Relaxed structures: Cmcm Ca3VN3(001) on I-42d CuGaSe2(110)

2 cells of Ca3VN3(001) on 2 of CuGaSe2(110), with [1-10] along [1-11]; the film is strained by +1.8% and −2.1% in the plane and +0.3% along its normal. The learned potential PET-MAD placed the film on the substrate, for up to three pairs of terminations. DFT then relaxed up to 6 Å on each side of the interface, with the rest of the substrate held and the rest of the film rigid, and the same atoms of each slab alone.

The interface (54 Ca, 24 Cu, 24 Ga, 54 N, 48 Se and 18 V atoms), relaxed in r2SCAN+rVV10:
222
Lattice="6.7912 0 0 2.4254 12.8617 0 0 0 60.48" pbc="T T F"
Se 3.39 2.473 7.78
Se 7.999 8.904 7.78
Se 5.645 5.7 8.121
Se 3.462 12.131 8.121
Ga 3.076 0.388 8.7
Cu 5.298 3.41 8.725
Ga 7.685 6.819 8.7
Cu 3.115 9.841 8.725
Cu 2.5 3.028 9.921
Cu 7.108 9.459 9.921
Ga 6.724 0.004 10.119
Se 6.889 2.422 10.134
Se 2.306 5.522 10.13
Ga 4.541 6.434 10.119
Se 4.706 8.853 10.134
Se 6.915 11.953 10.13
Se 3.437 2.401 12.065
Ga 5.724 3.226 12.089
Se 5.72 5.647 12.109
Cu 7.997 6.423 12.075
Se 8.046 8.832 12.065
Ga 3.541 9.657 12.089
Se 3.537 12.078 12.109
Cu 5.814 12.854 12.075
Cu 0 0 14.068
Se 6.813 2.399 14.083
Ga 2.304 3.215 14.068
Se 2.343 5.639 14.053
Cu 4.608 6.431 14.068
Se 4.63 8.83 14.083
Ga 6.912 9.646 14.068
Se 6.952 12.07 14.053
Ga 3.396 0 16.046
Cu 5.7 3.215 16.046
Se 5.721 5.615 16.031
Ga 1.213 6.431 16.046
Cu 3.517 9.646 16.046
Se 3.538 12.045 16.031
Se 3.435 2.424 16.061
Se 8.043 8.855 16.061
Ga 0 0 18.024
Se 6.831 2.424 18.009
Cu 2.304 3.215 18.024
Se 2.326 5.615 18.039
Ga 4.608 6.431 18.024
Se 4.647 8.855 18.009
Cu 6.912 9.646 18.024
Se 6.934 12.045 18.039
Cu 3.396 0 20.002
Se 3.417 2.399 19.986
Ga 5.7 3.215 20.002
Se 5.739 5.639 20.017
Cu 1.213 6.431 20.002
Se 8.025 8.83 19.986
Ga 3.517 9.646 20.002
Se 3.556 12.07 20.017
Cu 0 0 21.98
Se 6.813 2.399 21.995
Ga 2.304 3.215 21.98
Se 2.343 5.639 21.964
Cu 4.608 6.431 21.98
Se 4.63 8.83 21.995
Ga 6.912 9.646 21.98
Se 6.952 12.07 21.964
Se 5.721 5.615 23.942
Se 3.538 12.045 23.942
Ga 3.396 0 23.958
Se 3.435 2.424 23.973
Cu 5.7 3.215 23.958
Ga 1.213 6.431 23.958
Se 8.043 8.855 23.973
Cu 3.517 9.646 23.958
Cu 2.206 3.328 25.797
Ga 6.776 0.003 25.918
Se 6.795 2.427 25.924
Ga 4.641 6.45 25.941
Se 4.644 8.871 25.913
Se 6.935 12.007 25.937
Se 2.331 5.682 26.012
Cu 6.924 9.608 25.962
Se 3.322 2.43 27.69
Cu 3.489 0.054 27.904
Ga 5.553 3.224 27.86
Se 5.842 5.633 27.918
Se 7.997 8.774 27.933
Ga 3.451 9.618 27.895
Se 3.564 12.064 27.91
Cu 1.469 6.372 28.231
Cu 4.09 6.495 29.24
Cu 6.213 0.085 29.252
Se 6.697 2.352 29.836
Se 4.623 8.782 29.821
Ga 2.491 2.628 29.991
Ga 7.049 9.609 30.041
Se 6.633 12.058 29.988
Se 2.359 5.327 30.29
Ca 2.84 0.559 32.285
V 6.173 2.848 32.271
Ca 4.111 6.789 32.31
V 7.514 9.127 32.48
Ca 8.508 12.557 32.534
Ca 7.462 6.085 32.596
Ca 4.543 9.89 32.598
Ca 3.255 3.597 32.667
N 5.638 4.489 32.673
N 2.36 8.481 32.748
N 4.848 1.729 32.772
N 0.973 2.312 32.799
N 6.125 8.021 32.787
N 7.03 10.745 32.924
V 3.801 11.865 34.971
N 2.742 0.159 35.145
Ca 4.647 1.595 35.109
Ca 1.272 2.065 35.125
N 3.142 3.677 35.142
Ca 5.613 4.782 35.096
V 2.599 5.398 35.107
N 7.722 6.089 35.129
Ca 5.877 7.998 35.114
Ca 2.527 8.477 35.1
N 4.336 10.15 35.124
N 8.946 12.59 35.111
N 3.977 6.555 35.18
Ca 6.816 11.231 35.16
Ca 2.929 0.219 37.623
N 4.82 1.729 37.623
N 1.061 2.142 37.623
V 6.207 2.897 37.622
Ca 3.133 3.468 37.622
N 5.692 4.619 37.623
Ca 7.546 6.262 37.624
Ca 4.142 6.65 37.623
N 6.032 8.16 37.623
N 2.273 8.573 37.623
V 7.42 9.328 37.622
Ca 4.345 9.899 37.622
N 6.904 11.05 37.623
Ca 8.759 12.693 37.624
N 2.768 0.141 40.153
Ca 4.657 1.652 40.154
Ca 1.254 2.039 40.151
N 3.106 3.681 40.154
Ca 5.669 4.833 40.153
V 2.592 5.406 40.153
N 7.737 6.16 40.153
N 3.981 6.572 40.153
Ca 5.87 8.083 40.154
Ca 2.466 8.47 40.151
N 4.319 10.112 40.154
Ca 6.881 11.264 40.153
V 3.805 11.836 40.153
N 8.95 12.591 40.153
Ca 2.929 0.219 42.683
N 4.82 1.729 42.683
N 1.061 2.142 42.683
V 6.207 2.897 42.682
Ca 3.133 3.468 42.682
N 5.692 4.619 42.683
Ca 7.546 6.262 42.684
Ca 4.142 6.65 42.683
N 6.032 8.16 42.683
N 2.273 8.573 42.683
V 7.42 9.328 42.682
Ca 4.345 9.899 42.682
N 6.904 11.05 42.683
Ca 8.759 12.693 42.684
N 2.768 0.141 45.212
Ca 4.657 1.652 45.213
Ca 1.254 2.039 45.211
N 3.106 3.681 45.214
Ca 5.669 4.833 45.213
V 2.592 5.406 45.212
N 7.737 6.16 45.213
N 3.981 6.572 45.212
Ca 5.87 8.083 45.213
Ca 2.466 8.47 45.211
N 4.319 10.112 45.214
Ca 6.881 11.264 45.213
V 3.805 11.836 45.212
N 8.95 12.591 45.213
Ca 2.929 0.219 47.743
N 4.82 1.729 47.743
N 1.061 2.142 47.743
V 6.207 2.897 47.742
Ca 3.133 3.468 47.742
N 5.692 4.619 47.743
Ca 7.546 6.262 47.744
Ca 4.142 6.65 47.743
N 6.032 8.16 47.743
N 2.273 8.573 47.743
V 7.42 9.328 47.742
Ca 4.345 9.899 47.742
N 6.904 11.05 47.743
Ca 8.759 12.693 47.744
Ca 4.677 1.654 50.203
Ca 1.263 2.048 50.233
N 3.108 3.685 50.225
Ca 5.672 4.796 50.224
N 7.758 6.16 50.222
Ca 5.889 8.085 50.203
Ca 2.475 8.479 50.233
N 4.321 10.116 50.225
Ca 6.885 11.227 50.224
N 8.97 12.591 50.222
N 2.781 0.133 50.259
V 2.603 5.408 50.264
N 3.994 6.564 50.259
V 3.816 11.839 50.264
N 4.844 1.755 52.599
Ca 3.161 3.441 52.646
Ca 7.492 6.293 52.64
N 6.056 8.186 52.599
Ca 4.373 9.872 52.646
Ca 8.705 12.724 52.64
Ca 3.013 0.247 52.743
N 1.078 2.153 52.659
V 6.23 2.918 52.715
N 5.711 4.648 52.653
Ca 4.226 6.678 52.743
N 2.29 8.584 52.659
V 7.443 9.349 52.715
N 6.924 11.079 52.653

The strained slab of Cmcm Ca3VN3(001) alone (54 Ca, 54 N and 18 V atoms), relaxed in r2SCAN+rVV10:
126
Lattice="6.7912 0 0 2.4254 12.8617 0 0 0 33.6" pbc="T T F"
Ca 3.022 0.249 6.69
V 6.208 2.917 6.67
Ca 4.236 6.679 6.69
V 7.42 9.348 6.67
N 1.06 2.114 6.763
Ca 3.145 3.424 6.779
N 5.671 4.658 6.777
Ca 7.473 6.312 6.785
N 2.273 8.546 6.763
Ca 4.358 9.855 6.779
N 6.883 11.089 6.777
Ca 8.685 12.742 6.785
N 4.816 1.755 6.855
N 6.029 8.186 6.854
V 2.596 5.406 9.149
V 3.808 11.837 9.149
N 2.763 0.124 9.212
Ca 4.661 1.649 9.246
Ca 1.231 2.047 9.203
N 3.086 3.68 9.239
Ca 5.662 4.776 9.212
N 7.75 6.158 9.24
N 3.976 6.555 9.212
Ca 5.874 8.08 9.246
Ca 2.444 8.478 9.203
N 4.299 10.111 9.239
Ca 6.874 11.207 9.213
N 8.962 12.588 9.24
Ca 2.918 0.223 11.741
N 4.809 1.733 11.741
N 1.05 2.146 11.741
V 6.196 2.902 11.74
Ca 3.122 3.473 11.74
N 5.681 4.624 11.741
Ca 7.535 6.267 11.742
Ca 4.131 6.654 11.741
N 6.021 8.164 11.741
N 2.262 8.577 11.741
V 7.409 9.333 11.74
Ca 4.334 9.903 11.74
N 6.893 11.055 11.741
Ca 8.748 12.698 11.742
N 2.757 0.146 14.271
Ca 4.646 1.657 14.271
Ca 1.243 2.044 14.269
N 3.095 3.686 14.272
Ca 5.657 4.837 14.271
V 2.581 5.41 14.271
N 7.726 6.164 14.271
N 3.97 6.577 14.271
Ca 5.859 8.088 14.271
Ca 2.455 8.475 14.269
N 4.308 10.117 14.272
Ca 6.87 11.268 14.271
V 3.794 11.841 14.271
N 8.939 12.595 14.271
Ca 2.918 0.223 16.801
N 4.809 1.733 16.801
N 1.05 2.146 16.801
V 6.196 2.902 16.8
Ca 3.122 3.473 16.8
N 5.681 4.624 16.801
Ca 7.535 6.267 16.802
Ca 4.131 6.654 16.801
N 6.021 8.164 16.801
N 2.262 8.577 16.801
V 7.409 9.333 16.8
Ca 4.334 9.903 16.8
N 6.893 11.055 16.801
Ca 8.748 12.698 16.802
N 2.757 0.146 19.331
Ca 4.646 1.657 19.331
Ca 1.243 2.044 19.329
N 3.095 3.686 19.332
Ca 5.657 4.837 19.331
V 2.581 5.41 19.331
N 7.726 6.164 19.331
N 3.97 6.577 19.331
Ca 5.859 8.088 19.331
Ca 2.455 8.475 19.329
N 4.308 10.117 19.332
Ca 6.87 11.268 19.331
V 3.794 11.841 19.331
N 8.939 12.595 19.331
Ca 2.918 0.223 21.861
N 4.809 1.733 21.861
N 1.05 2.146 21.861
V 6.196 2.902 21.86
Ca 3.122 3.473 21.86
N 5.681 4.624 21.861
Ca 7.535 6.267 21.862
Ca 4.131 6.654 21.861
N 6.021 8.164 21.861
N 2.262 8.577 21.861
V 7.409 9.333 21.86
Ca 4.334 9.903 21.86
N 6.893 11.055 21.861
Ca 8.748 12.698 21.862
Ca 4.665 1.659 24.321
N 3.097 3.689 24.343
Ca 5.661 4.801 24.343
N 7.747 6.165 24.34
Ca 5.878 8.09 24.321
N 4.31 10.12 24.343
Ca 6.874 11.232 24.343
N 8.959 12.596 24.34
N 2.77 0.138 24.377
Ca 1.252 2.052 24.351
V 2.592 5.413 24.382
N 3.983 6.568 24.377
Ca 2.464 8.483 24.351
V 3.805 11.844 24.382
N 4.832 1.759 26.717
N 6.045 8.19 26.717
N 1.067 2.158 26.777
V 6.219 2.923 26.833
Ca 3.15 3.446 26.764
N 5.7 4.653 26.771
Ca 7.481 6.298 26.758
N 2.279 8.589 26.777
V 7.432 9.354 26.833
Ca 4.362 9.877 26.764
N 6.913 11.084 26.771
Ca 8.694 12.729 26.758
Ca 3.002 0.251 26.861
Ca 4.215 6.682 26.861
